Relaxed crystal structures

ScPd7Ge2 (I4/mmm), relaxed in r2SCAN:
{"group": "I4/mmm", "cell": {"a": 4.011, "c": 20.015}, "sites": [["Sc", "2a", 0, 0, 0], ["Pd", "2b", 0, 0, 0.5], ["Pd", "4d", 0, 0.5, 0.25], ["Pd", "8g", 0, 0.5, 0.1001], ["Ge", "4e", 0, 0, 0.3272]]}

Pd7SnSb2 (I4/mmm), relaxed in r2SCAN:
{"group": "I4/mmm", "cell": {"a": 4.025, "c": 22.144}, "sites": [["Pd", "2a", 0, 0, 0], ["Pd", "4d", 0, 0.5, 0.25], ["Pd", "8g", 0, 0.5, 0.0899], ["Sn", "2b", 0, 0, 0.5], ["Sb", "4e", 0, 0, 0.1687]]}

ScPd7As2 (I4/mmm), relaxed in r2SCAN:
{"group": "I4/mmm", "cell": {"a": 4.025, "c": 20.129}, "sites": [["Sc", "2a", 0, 0, 0], ["Pd", "2b", 0, 0, 0.5], ["Pd", "4d", 0, 0.5, 0.25], ["Pd", "8g", 0, 0.5, 0.0989], ["As", "4e", 0, 0, 0.3282]]}

LiPd7As2 (I4/mmm), relaxed in r2SCAN:
{"group": "I4/mmm", "cell": {"a": 3.993, "c": 19.834}, "sites": [["Li", "2a", 0, 0, 0], ["Pd", "2b", 0, 0, 0.5], ["Pd", "4d", 0, 0.5, 0.25], ["Pd", "8g", 0, 0.5, 0.0972], ["As", "4e", 0, 0, 0.3315]]}

LiPd7As2 (I4/mmm), relaxed in PBEsol:
{"group": "I4/mmm", "cell": {"a": 3.97, "c": 19.607}, "sites": [["Li", "2a", 0, 0, 0], ["Pd", "2b", 0, 0, 0.5], ["Pd", "4d", 0, 0.5, 0.25], ["Pd", "8g", 0, 0.5, 0.097], ["As", "4e", 0, 0, 0.3312]]}

Pd7AgAs2 (I4/mmm), relaxed in r2SCAN:
{"group": "I4/mmm", "cell": {"a": 4.029, "c": 19.967}, "sites": [["Ag", "2a", 0, 0, 0], ["Pd", "2b", 0, 0, 0.5], ["Pd", "4d", 0, 0.5, 0.25], ["Pd", "8g", 0, 0.5, 0.1003], ["As", "4e", 0, 0, 0.3294]]}
